Relaxed structures from a DFT study of these cases:
- a 2-atom Sn cluster on Ta(110)
- a single Sn adatom on Ta(110)
- a 3-atom Sn cluster on Ta(110)
- a 4-atom Sn cluster on Ta(110)
- a 5-atom Sn cluster on Ta(110)
- a 6-atom Sn cluster on Ta(110)

They can include metastable forms and reference structures, such as a clean host or a free molecule. Learned potentials proposed many of the starting structures, and made any amorphous part.

A slab (Sn6Ta96), relaxed in r2SCAN+rVV10 with the first 48 atoms held:
102
Lattice="11.4114 -8.0691 0 7.6076 10.7588 0 0 0 25.5" pbc="T T F"
Ta 7.608 -5.379 2
Ta 10.46 -5.379 2
Ta 3.804 -2.69 2
Ta 6.657 -2.69 2
Ta 9.51 -2.69 2
Ta 12.362 -2.69 2
Ta 0 0 2
Ta 2.853 0 2
Ta 5.706 0 2
Ta 8.559 0 2
Ta 11.411 0 2
Ta 14.264 0 2
Ta 1.902 2.69 2
Ta 4.755 2.69 2
Ta 7.608 2.69 2
Ta 10.46 2.69 2
Ta 13.313 2.69 2
Ta 16.166 2.69 2
Ta 3.804 5.379 2
Ta 6.657 5.379 2
Ta 9.51 5.379 2
Ta 12.362 5.379 2
Ta 5.706 8.069 2
Ta 8.559 8.069 2
Ta 9.51 -6.724 4.329
Ta 5.706 -4.035 4.329
Ta 8.559 -4.035 4.329
Ta 11.411 -4.035 4.329
Ta 1.902 -1.345 4.329
Ta 4.755 -1.345 4.329
Ta 7.608 -1.345 4.329
Ta 10.46 -1.345 4.329
Ta 13.313 -1.345 4.329
Ta 0.951 1.345 4.329
Ta 3.804 1.345 4.329
Ta 6.657 1.345 4.329
Ta 9.51 1.345 4.329
Ta 12.362 1.345 4.329
Ta 15.215 1.345 4.329
Ta 2.853 4.035 4.329
Ta 5.706 4.035 4.329
Ta 8.559 4.035 4.329
Ta 11.411 4.035 4.329
Ta 14.264 4.035 4.329
Ta 4.755 6.724 4.329
Ta 7.608 6.724 4.329
Ta 10.46 6.724 4.329
Ta 6.657 9.414 4.329
Ta 7.623 -5.386 6.648
Ta 15.203 -2.695 6.643
Ta 11.427 -0.004 6.631
Ta 14.268 -0.006 6.63
Ta 17.113 0.006 6.63
Ta 4.739 2.697 6.648
Ta 7.604 2.708 6.612
Ta 10.484 2.704 6.59
Ta 13.331 2.683 6.626
Ta 16.179 2.695 6.643
Ta 6.639 5.386 6.626
Ta 9.486 5.366 6.59
Ta 12.366 5.361 6.612
Ta 8.543 8.073 6.631
Ta 11.42 -8.053 6.674
Ta 10.469 -5.375 6.675
Ta 13.305 -5.384 6.675
Ta 6.653 -2.697 6.676
Ta 9.51 -2.698 6.68
Ta 12.354 -2.706 6.674
Ta 2.853 0.009 6.68
Ta 5.71 0.008 6.677
Ta 8.565 0.003 6.651
Ta 11.406 8.066 6.651
Ta 9.604 1.467 8.834
Ta 10.366 6.603 8.834
Ta 9.532 -6.717 8.893
Ta 8.483 -4.068 8.946
Ta 14.241 -4.041 8.893
Ta 13.335 -1.355 8.888
Ta 10.492 -1.261 8.918
Ta 16.164 -1.336 8.873
Ta 12.407 1.33 8.895
Ta 15.218 1.336 8.873
Ta 3.88 1.378 8.947
Ta 6.752 1.449 8.898
Ta 18.047 1.355 8.888
Ta 11.446 3.997 8.869
Ta 14.298 4.001 8.881
Ta 5.672 4.068 8.881
Ta 8.524 4.073 8.869
Ta 13.218 6.62 8.897
Ta 7.564 6.739 8.895
Ta 9.478 9.331 8.917
Ta 11.344 -4.01 8.97
Ta 4.743 -1.381 8.955
Ta 7.619 -1.308 8.955
Ta 1.018 1.32 8.97
Sn 6.559 -2.824 11.286
Sn 9.609 -2.695 11.31
Sn 2.753 0.003 11.309
Sn 5.803 0.133 11.287
Sn 8.94 0.246 11.313
Sn 11.03 7.822 11.315

A slab (Sn6Ta96), relaxed in r2SCAN+rVV10 with the first 48 atoms held:
102
Lattice="11.4114 -8.0691 0 7.6076 10.7588 0 0 0 25.5" pbc="T T F"
Ta 7.608 -5.379 2
Ta 10.46 -5.379 2
Ta 3.804 -2.69 2
Ta 6.657 -2.69 2
Ta 9.51 -2.69 2
Ta 12.362 -2.69 2
Ta 0 0 2
Ta 2.853 0 2
Ta 5.706 0 2
Ta 8.559 0 2
Ta 11.411 0 2
Ta 14.264 0 2
Ta 1.902 2.69 2
Ta 4.755 2.69 2
Ta 7.608 2.69 2
Ta 10.46 2.69 2
Ta 13.313 2.69 2
Ta 16.166 2.69 2
Ta 3.804 5.379 2
Ta 6.657 5.379 2
Ta 9.51 5.379 2
Ta 12.362 5.379 2
Ta 5.706 8.069 2
Ta 8.559 8.069 2
Ta 9.51 -6.724 4.329
Ta 5.706 -4.035 4.329
Ta 8.559 -4.035 4.329
Ta 11.411 -4.035 4.329
Ta 1.902 -1.345 4.329
Ta 4.755 -1.345 4.329
Ta 7.608 -1.345 4.329
Ta 10.46 -1.345 4.329
Ta 13.313 -1.345 4.329
Ta 0.951 1.345 4.329
Ta 3.804 1.345 4.329
Ta 6.657 1.345 4.329
Ta 9.51 1.345 4.329
Ta 12.362 1.345 4.329
Ta 15.215 1.345 4.329
Ta 2.853 4.035 4.329
Ta 5.706 4.035 4.329
Ta 8.559 4.035 4.329
Ta 11.411 4.035 4.329
Ta 14.264 4.035 4.329
Ta 4.755 6.724 4.329
Ta 7.608 6.724 4.329
Ta 10.46 6.724 4.329
Ta 6.657 9.414 4.329
Ta 11.433 0.001 6.638
Ta 14.266 -0.009 6.628
Ta 17.109 0.003 6.622
Ta 7.608 2.706 6.628
Ta 10.479 2.717 6.575
Ta 13.327 2.678 6.621
Ta 16.17 2.696 6.634
Ta 3.798 5.373 6.647
Ta 6.648 5.38 6.62
Ta 9.501 5.392 6.622
Ta 12.348 5.36 6.585
Ta 15.221 5.366 6.644
Ta 8.549 8.066 6.61
Ta 11.41 8.064 6.647
Ta 11.406 -8.052 6.657
Ta 10.465 -5.375 6.675
Ta 13.307 -5.385 6.677
Ta 6.662 -2.68 6.689
Ta 9.522 -2.699 6.685
Ta 12.359 -2.708 6.675
Ta 2.857 0.008 6.678
Ta 5.71 -0.004 6.701
Ta 8.565 -0.002 6.672
Ta 4.747 2.69 6.662
Ta 9.609 1.522 8.825
Ta 13.231 6.564 8.849
Ta 9.515 -6.724 8.9
Ta 8.504 -4.075 8.946
Ta 14.255 -4.042 8.898
Ta 13.358 -1.372 8.89
Ta 10.531 -1.277 8.931
Ta 1.002 1.304 8.945
Ta 12.422 1.316 8.909
Ta 15.21 1.344 8.878
Ta 18.022 1.342 8.877
Ta 6.753 1.419 8.926
Ta 11.397 4.047 8.852
Ta 14.286 3.968 8.888
Ta 5.692 4.066 8.885
Ta 8.532 4.09 8.888
Ta 4.764 6.738 8.869
Ta 7.599 6.722 8.865
Ta 10.432 6.722 8.921
Ta 9.425 9.345 8.857
Ta 11.339 -4.014 8.968
Ta 4.712 -1.431 8.987
Ta 7.615 -1.313 9.015
Ta 3.873 1.381 8.953
Sn 6.449 -2.991 11.2
Sn 2.7 -0.115 11.192
Sn 9.043 0.282 11.201
Sn 9.589 -2.74 11.283
Sn 5.695 0.17 11.286
Sn 7.555 -1.193 13.273

A slab (Sn6Ta96), relaxed in r2SCAN+rVV10 with the first 48 atoms held:
102
Lattice="11.4114 -8.0691 0 7.6076 10.7588 0 0 0 25.5" pbc="T T F"
Ta 7.608 -5.379 2
Ta 10.46 -5.379 2
Ta 3.804 -2.69 2
Ta 6.657 -2.69 2
Ta 9.51 -2.69 2
Ta 12.362 -2.69 2
Ta 0 0 2
Ta 2.853 0 2
Ta 5.706 0 2
Ta 8.559 0 2
Ta 11.411 0 2
Ta 14.264 0 2
Ta 1.902 2.69 2
Ta 4.755 2.69 2
Ta 7.608 2.69 2
Ta 10.46 2.69 2
Ta 13.313 2.69 2
Ta 16.166 2.69 2
Ta 3.804 5.379 2
Ta 6.657 5.379 2
Ta 9.51 5.379 2
Ta 12.362 5.379 2
Ta 5.706 8.069 2
Ta 8.559 8.069 2
Ta 9.51 -6.724 4.329
Ta 5.706 -4.035 4.329
Ta 8.559 -4.035 4.329
Ta 11.411 -4.035 4.329
Ta 1.902 -1.345 4.329
Ta 4.755 -1.345 4.329
Ta 7.608 -1.345 4.329
Ta 10.46 -1.345 4.329
Ta 13.313 -1.345 4.329
Ta 0.951 1.345 4.329
Ta 3.804 1.345 4.329
Ta 6.657 1.345 4.329
Ta 9.51 1.345 4.329
Ta 12.362 1.345 4.329
Ta 15.215 1.345 4.329
Ta 2.853 4.035 4.329
Ta 5.706 4.035 4.329
Ta 8.559 4.035 4.329
Ta 11.411 4.035 4.329
Ta 14.264 4.035 4.329
Ta 4.755 6.724 4.329
Ta 7.608 6.724 4.329
Ta 10.46 6.724 4.329
Ta 6.657 9.414 4.329
Ta 10.465 -5.382 6.625
Ta 3.807 -2.655 6.585
Ta 6.648 -2.713 6.59
Ta 9.516 -2.705 6.625
Ta 2.844 0.014 6.624
Ta 5.695 0 6.621
Ta 1.909 2.696 6.647
Ta 16.159 2.682 6.636
Ta 19.013 2.692 6.634
Ta 12.373 5.392 6.614
Ta 15.219 5.365 6.631
Ta 8.545 8.083 6.644
Ta 12.376 -2.688 6.657
Ta 8.559 -0.004 6.653
Ta 11.423 -0.009 6.672
Ta 14.266 -0.016 6.659
Ta 17.111 -0.006 6.664
Ta 4.757 2.697 6.655
Ta 7.603 2.692 6.694
Ta 10.471 2.692 6.675
Ta 13.324 2.68 6.65
Ta 3.81 5.374 6.665
Ta 6.644 5.383 6.659
Ta 9.5 5.392 6.663
Ta 7.518 -1.488 8.841
Ta 10.527 6.889 8.85
Ta 9.51 -6.708 8.859
Ta 5.738 -4.05 8.88
Ta 8.583 -4.074 8.884
Ta 11.439 -4.058 8.876
Ta 10.399 -1.415 8.903
Ta 1.858 -1.292 8.905
Ta 4.708 -1.321 8.875
Ta 13.289 -1.343 8.935
Ta 6.614 1.234 8.944
Ta 0.948 1.336 8.879
Ta 15.229 1.303 8.871
Ta 3.771 1.36 8.877
Ta 12.387 1.4 8.949
Ta 18.047 1.378 8.895
Ta 2.867 4.029 8.909
Ta 5.717 4.014 8.919
Ta 14.309 3.994 8.898
Ta 11.471 4.196 8.904
Ta 4.763 6.697 8.922
Ta 7.601 6.759 8.899
Ta 9.494 1.328 8.961
Ta 8.599 4.047 8.962
Sn 9.592 5.746 11.147
Sn 10.854 2.683 11.239
Sn 8.465 -0.361 11.275
Sn 11.523 -0.225 11.283
Sn 7.579 2.572 11.256
Sn 9.202 3.87 13.327

A slab (Sn6Ta96), relaxed in RPBE with the first 48 atoms held:
102
Lattice="11.5673 -8.1793 0 7.7115 10.9058 0 0 0 25.8483" pbc="T T F"
Ta 7.712 -5.453 2.027
Ta 10.603 -5.452 2.027
Ta 3.856 -2.727 2.027
Ta 6.748 -2.727 2.027
Ta 9.64 -2.727 2.027
Ta 12.531 -2.727 2.027
Ta 0 0 2.027
Ta 2.892 0 2.027
Ta 5.784 0 2.027
Ta 8.676 0 2.027
Ta 11.567 0 2.027
Ta 14.459 0 2.027
Ta 1.928 2.727 2.027
Ta 4.82 2.727 2.027
Ta 7.712 2.727 2.027
Ta 10.603 2.727 2.027
Ta 13.495 2.727 2.027
Ta 16.387 2.727 2.027
Ta 3.856 5.452 2.027
Ta 6.748 5.452 2.027
Ta 9.64 5.452 2.027
Ta 12.531 5.452 2.027
Ta 5.784 8.179 2.027
Ta 8.676 8.179 2.027
Ta 9.64 -6.816 4.388
Ta 5.784 -4.09 4.388
Ta 8.676 -4.09 4.388
Ta 11.567 -4.09 4.388
Ta 1.928 -1.363 4.388
Ta 4.82 -1.363 4.388
Ta 7.712 -1.363 4.388
Ta 10.603 -1.363 4.388
Ta 13.495 -1.363 4.388
Ta 0.964 1.363 4.388
Ta 3.856 1.363 4.388
Ta 6.748 1.363 4.388
Ta 9.64 1.363 4.388
Ta 12.531 1.363 4.388
Ta 15.423 1.363 4.388
Ta 2.892 4.09 4.388
Ta 5.784 4.09 4.388
Ta 8.676 4.09 4.388
Ta 11.567 4.09 4.388
Ta 14.459 4.09 4.388
Ta 4.82 6.816 4.388
Ta 7.712 6.816 4.388
Ta 10.603 6.816 4.388
Ta 6.748 9.542 4.388
Ta 7.712 -5.45 6.74
Ta 10.613 -5.443 6.701
Ta 6.755 -2.707 6.696
Ta 9.646 -2.73 6.708
Ta 12.535 -2.726 6.718
Ta 2.886 -0.004 6.72
Ta 5.77 0.008 6.71
Ta 8.659 -0.018 6.688
Ta 11.571 -0.011 6.717
Ta 1.933 2.725 6.716
Ta 4.824 2.729 6.713
Ta 7.704 2.731 6.732
Ta 3.855 5.447 6.72
Ta 11.554 8.185 6.735
Ta 7.714 10.902 6.742
Ta 14.457 0.002 6.76
Ta 17.348 0.003 6.772
Ta 10.6 2.719 6.753
Ta 13.502 2.729 6.793
Ta 16.375 2.722 6.774
Ta 6.77 5.471 6.777
Ta 9.641 5.454 6.778
Ta 12.537 5.457 6.762
Ta 8.661 8.16 6.781
Ta 9.692 -6.737 8.975
Ta 8.701 -4.063 8.996
Ta 11.578 -4.094 8.979
Ta 5.856 -3.969 8.977
Ta 7.705 -1.354 8.977
Ta 10.63 -1.405 8.977
Ta 13.49 -1.375 9.013
Ta 4.8 -1.321 8.984
Ta 9.55 1.242 8.965
Ta 12.435 1.311 9.04
Ta 0.99 1.37 9.003
Ta 3.853 1.368 8.974
Ta 6.708 1.373 8.999
Ta 18.328 1.431 9.032
Ta 8.667 4.018 9.045
Ta 2.892 4.076 8.98
Ta 5.788 4.082 8.985
Ta 4.778 6.753 8.989
Ta 9.643 9.532 8.992
Ta 15.351 1.337 9.107
Ta 11.568 4.067 9.079
Ta 14.5 4.169 9.097
Ta 10.677 6.83 9.05
Ta 7.734 6.818 9.152
Sn 17.2 -0.05 11.333
Sn 10.305 2.489 11.483
Sn 13.489 2.602 11.477
Sn 16.679 2.929 11.496
Sn 9.628 5.472 11.472
Sn 12.713 5.64 11.456

A slab (Sn6Ta96), relaxed in PBEsol with the first 48 atoms held:
102
Lattice="11.3674 -8.038 0 7.5783 10.7173 0 0 0 25.4016" pbc="T T F"
Ta 7.579 -5.358 1.992
Ta 10.42 -5.358 1.992
Ta 3.789 -2.68 1.992
Ta 6.631 -2.68 1.992
Ta 9.473 -2.68 1.992
Ta 12.314 -2.68 1.992
Ta 0 0 1.992
Ta 2.842 0 1.992
Ta 5.684 0 1.992
Ta 8.526 0 1.992
Ta 11.367 0 1.992
Ta 14.209 0 1.992
Ta 1.895 2.68 1.992
Ta 4.737 2.68 1.992
Ta 7.579 2.68 1.992
Ta 10.42 2.68 1.992
Ta 13.262 2.68 1.992
Ta 16.104 2.68 1.992
Ta 3.789 5.358 1.992
Ta 6.631 5.358 1.992
Ta 9.473 5.358 1.992
Ta 12.314 5.358 1.992
Ta 5.684 8.038 1.992
Ta 8.526 8.038 1.992
Ta 9.473 -6.698 4.312
Ta 5.684 -4.019 4.312
Ta 8.526 -4.019 4.312
Ta 11.367 -4.019 4.312
Ta 1.895 -1.34 4.312
Ta 4.737 -1.34 4.312
Ta 7.579 -1.34 4.312
Ta 10.42 -1.34 4.312
Ta 13.262 -1.34 4.312
Ta 0.947 1.34 4.312
Ta 3.789 1.34 4.312
Ta 6.631 1.34 4.312
Ta 9.473 1.34 4.312
Ta 12.314 1.34 4.312
Ta 15.156 1.34 4.312
Ta 2.842 4.019 4.312
Ta 5.684 4.019 4.312
Ta 8.526 4.019 4.312
Ta 11.367 4.019 4.312
Ta 14.209 4.019 4.312
Ta 4.737 6.698 4.312
Ta 7.579 6.698 4.312
Ta 10.42 6.698 4.312
Ta 6.631 9.378 4.312
Ta 7.577 -5.359 6.619
Ta 10.428 -5.351 6.583
Ta 6.638 -2.662 6.578
Ta 9.478 -2.683 6.589
Ta 12.319 -2.679 6.598
Ta 2.835 -0.004 6.601
Ta 5.671 0.007 6.59
Ta 8.511 -0.016 6.571
Ta 11.373 -0.009 6.597
Ta 14.208 0.003 6.64
Ta 1.899 2.678 6.596
Ta 4.742 2.684 6.593
Ta 7.571 2.686 6.612
Ta 10.417 2.673 6.633
Ta 3.79 5.355 6.603
Ta 12.32 5.362 6.643
Ta 11.353 8.042 6.613
Ta 7.58 10.712 6.621
Ta 17.049 0 6.66
Ta 13.271 2.68 6.671
Ta 16.092 2.675 6.657
Ta 6.654 5.379 6.659
Ta 9.471 5.362 6.661
Ta 8.511 8.018 6.664
Ta 9.528 -6.616 8.828
Ta 8.55 -3.992 8.841
Ta 11.378 -4.021 8.829
Ta 5.756 -3.898 8.826
Ta 10.445 -1.381 8.825
Ta 4.717 -1.3 8.829
Ta 7.573 -1.332 8.828
Ta 9.383 1.217 8.814
Ta 0.974 1.348 8.847
Ta 3.786 1.345 8.821
Ta 6.591 1.347 8.843
Ta 2.841 4.005 8.831
Ta 5.687 4.01 8.835
Ta 4.691 6.628 8.843
Ta 9.48 9.371 8.845
Ta 13.256 -1.355 8.857
Ta 12.22 1.283 8.889
Ta 18.02 1.411 8.876
Ta 8.511 3.948 8.891
Ta 11.368 3.995 8.913
Ta 14.252 4.098 8.942
Ta 10.494 6.719 8.896
Ta 15.083 1.305 8.951
Ta 7.599 6.703 9.012
Sn 16.928 -0.037 11.12
Sn 10.171 2.467 11.25
Sn 9.47 5.371 11.25
Sn 12.48 5.519 11.226
Sn 13.256 2.564 11.26
Sn 16.345 2.861 11.267

A slab (Sn6Ta96), relaxed in RPBE with the first 48 atoms held:
102
Lattice="11.5673 -8.1793 0 7.7115 10.9058 0 0 0 25.8483" pbc="T T F"
Ta 7.712 -5.453 2.027
Ta 10.603 -5.452 2.027
Ta 3.856 -2.727 2.027
Ta 6.748 -2.727 2.027
Ta 9.64 -2.727 2.027
Ta 12.531 -2.727 2.027
Ta 0 0 2.027
Ta 2.892 0 2.027
Ta 5.784 0 2.027
Ta 8.676 0 2.027
Ta 11.567 0 2.027
Ta 14.459 0 2.027
Ta 1.928 2.727 2.027
Ta 4.82 2.727 2.027
Ta 7.712 2.727 2.027
Ta 10.603 2.727 2.027
Ta 13.495 2.727 2.027
Ta 16.387 2.727 2.027
Ta 3.856 5.452 2.027
Ta 6.748 5.452 2.027
Ta 9.64 5.452 2.027
Ta 12.531 5.452 2.027
Ta 5.784 8.179 2.027
Ta 8.676 8.179 2.027
Ta 9.64 -6.816 4.388
Ta 5.784 -4.09 4.388
Ta 8.676 -4.09 4.388
Ta 11.567 -4.09 4.388
Ta 1.928 -1.363 4.388
Ta 4.82 -1.363 4.388
Ta 7.712 -1.363 4.388
Ta 10.603 -1.363 4.388
Ta 13.495 -1.363 4.388
Ta 0.964 1.363 4.388
Ta 3.856 1.363 4.388
Ta 6.748 1.363 4.388
Ta 9.64 1.363 4.388
Ta 12.531 1.363 4.388
Ta 15.423 1.363 4.388
Ta 2.892 4.09 4.388
Ta 5.784 4.09 4.388
Ta 8.676 4.09 4.388
Ta 11.567 4.09 4.388
Ta 14.459 4.09 4.388
Ta 4.82 6.816 4.388
Ta 7.712 6.816 4.388
Ta 10.603 6.816 4.388
Ta 6.748 9.542 4.388
Ta 11.563 -8.162 6.747
Ta 11.587 0 6.729
Ta 14.46 -0.009 6.721
Ta 17.344 0.003 6.714
Ta 7.713 2.74 6.719
Ta 13.509 2.714 6.711
Ta 16.391 2.734 6.726
Ta 10.621 2.753 6.67
Ta 3.85 5.446 6.738
Ta 12.517 5.433 6.68
Ta 15.428 5.441 6.735
Ta 6.74 5.453 6.713
Ta 9.631 5.465 6.711
Ta 8.668 8.177 6.705
Ta 11.568 8.175 6.739
Ta 10.607 -5.448 6.763
Ta 6.752 -2.717 6.782
Ta 9.651 -2.732 6.781
Ta 12.527 -2.743 6.764
Ta 2.898 0.007 6.768
Ta 5.79 -0.008 6.796
Ta 8.68 0 6.765
Ta 1.923 2.721 6.765
Ta 4.814 2.724 6.753
Ta 9.647 -6.808 9.005
Ta 13.532 -1.389 9
Ta 1.02 1.323 9.046
Ta 12.589 1.335 9.01
Ta 6.842 1.426 9.042
Ta 15.42 1.362 8.987
Ta 18.277 1.362 8.987
Ta 9.73 1.525 8.951
Ta 14.479 4.027 8.993
Ta 2.883 4.075 9.002
Ta 5.771 4.113 8.992
Ta 8.652 4.14 8.993
Ta 11.554 4.099 8.964
Ta 13.419 6.67 8.971
Ta 4.83 6.829 8.978
Ta 7.703 6.818 8.977
Ta 10.579 6.817 9.018
Ta 9.566 9.487 8.981
Ta 8.619 -4.121 9.065
Ta 11.493 -4.066 9.061
Ta 4.781 -1.447 9.105
Ta 7.718 -1.335 9.137
Ta 10.663 -1.295 9.055
Ta 3.922 1.387 9.068
Sn 6.524 -3.045 11.392
Sn 2.694 -0.078 11.387
Sn 9.168 0.298 11.396
Sn 9.73 -2.79 11.47
Sn 5.779 0.159 11.467
Sn 7.678 -1.235 13.512

A slab (Sn6Ta96), relaxed in PBEsol with the first 48 atoms held:
102
Lattice="11.3674 -8.038 0 7.5783 10.7173 0 0 0 25.4016" pbc="T T F"
Ta 7.579 -5.358 1.992
Ta 10.42 -5.358 1.992
Ta 3.789 -2.68 1.992
Ta 6.631 -2.68 1.992
Ta 9.473 -2.68 1.992
Ta 12.314 -2.68 1.992
Ta 0 0 1.992
Ta 2.842 0 1.992
Ta 5.684 0 1.992
Ta 8.526 0 1.992
Ta 11.367 0 1.992
Ta 14.209 0 1.992
Ta 1.895 2.68 1.992
Ta 4.737 2.68 1.992
Ta 7.579 2.68 1.992
Ta 10.42 2.68 1.992
Ta 13.262 2.68 1.992
Ta 16.104 2.68 1.992
Ta 3.789 5.358 1.992
Ta 6.631 5.358 1.992
Ta 9.473 5.358 1.992
Ta 12.314 5.358 1.992
Ta 5.684 8.038 1.992
Ta 8.526 8.038 1.992
Ta 9.473 -6.698 4.312
Ta 5.684 -4.019 4.312
Ta 8.526 -4.019 4.312
Ta 11.367 -4.019 4.312
Ta 1.895 -1.34 4.312
Ta 4.737 -1.34 4.312
Ta 7.579 -1.34 4.312
Ta 10.42 -1.34 4.312
Ta 13.262 -1.34 4.312
Ta 0.947 1.34 4.312
Ta 3.789 1.34 4.312
Ta 6.631 1.34 4.312
Ta 9.473 1.34 4.312
Ta 12.314 1.34 4.312
Ta 15.156 1.34 4.312
Ta 2.842 4.019 4.312
Ta 5.684 4.019 4.312
Ta 8.526 4.019 4.312
Ta 11.367 4.019 4.312
Ta 14.209 4.019 4.312
Ta 4.737 6.698 4.312
Ta 7.579 6.698 4.312
Ta 10.42 6.698 4.312
Ta 6.631 9.378 4.312
Ta 11.363 -8.018 6.63
Ta 10.427 -5.354 6.65
Ta 3.791 -2.682 6.617
Ta 12.312 -2.698 6.647
Ta 8.532 0 6.646
Ta 11.387 -0.003 6.61
Ta 14.21 -0.01 6.601
Ta 17.045 0.004 6.596
Ta 4.729 2.677 6.635
Ta 7.578 2.69 6.598
Ta 10.436 2.703 6.552
Ta 13.275 2.669 6.591
Ta 16.108 2.687 6.607
Ta 12.301 5.342 6.56
Ta 15.164 5.348 6.614
Ta 3.783 5.352 6.619
Ta 6.623 5.359 6.594
Ta 9.465 5.37 6.59
Ta 8.519 8.039 6.587
Ta 13.254 -5.364 6.651
Ta 6.635 -2.669 6.662
Ta 9.486 -2.688 6.663
Ta 2.847 0.007 6.653
Ta 5.687 -0.006 6.675
Ta 15.153 1.338 8.834
Ta 17.96 1.338 8.836
Ta 9.566 1.505 8.793
Ta 5.674 4.043 8.842
Ta 11.355 4.028 8.814
Ta 14.229 3.96 8.838
Ta 8.504 4.068 8.836
Ta 13.185 6.548 8.811
Ta 4.746 6.708 8.827
Ta 7.567 6.698 8.827
Ta 9.394 9.319 8.829
Ta 9.481 -6.698 8.859
Ta 8.472 -4.061 8.912
Ta 11.302 -4 8.92
Ta 14.201 -4.025 8.854
Ta 13.299 -1.364 8.851
Ta 10.485 -1.277 8.901
Ta 0.997 1.304 8.904
Ta 12.371 1.314 8.853
Ta 3.855 1.375 8.912
Ta 6.72 1.403 8.889
Ta 10.396 6.699 8.854
Ta 4.694 -1.42 8.951
Ta 7.586 -1.314 8.974
Sn 6.416 -2.973 11.162
Sn 9.539 -2.728 11.249
Sn 2.688 -0.089 11.163
Sn 8.971 0.279 11.165
Sn 5.69 0.136 11.255
Sn 7.572 -1.243 13.261
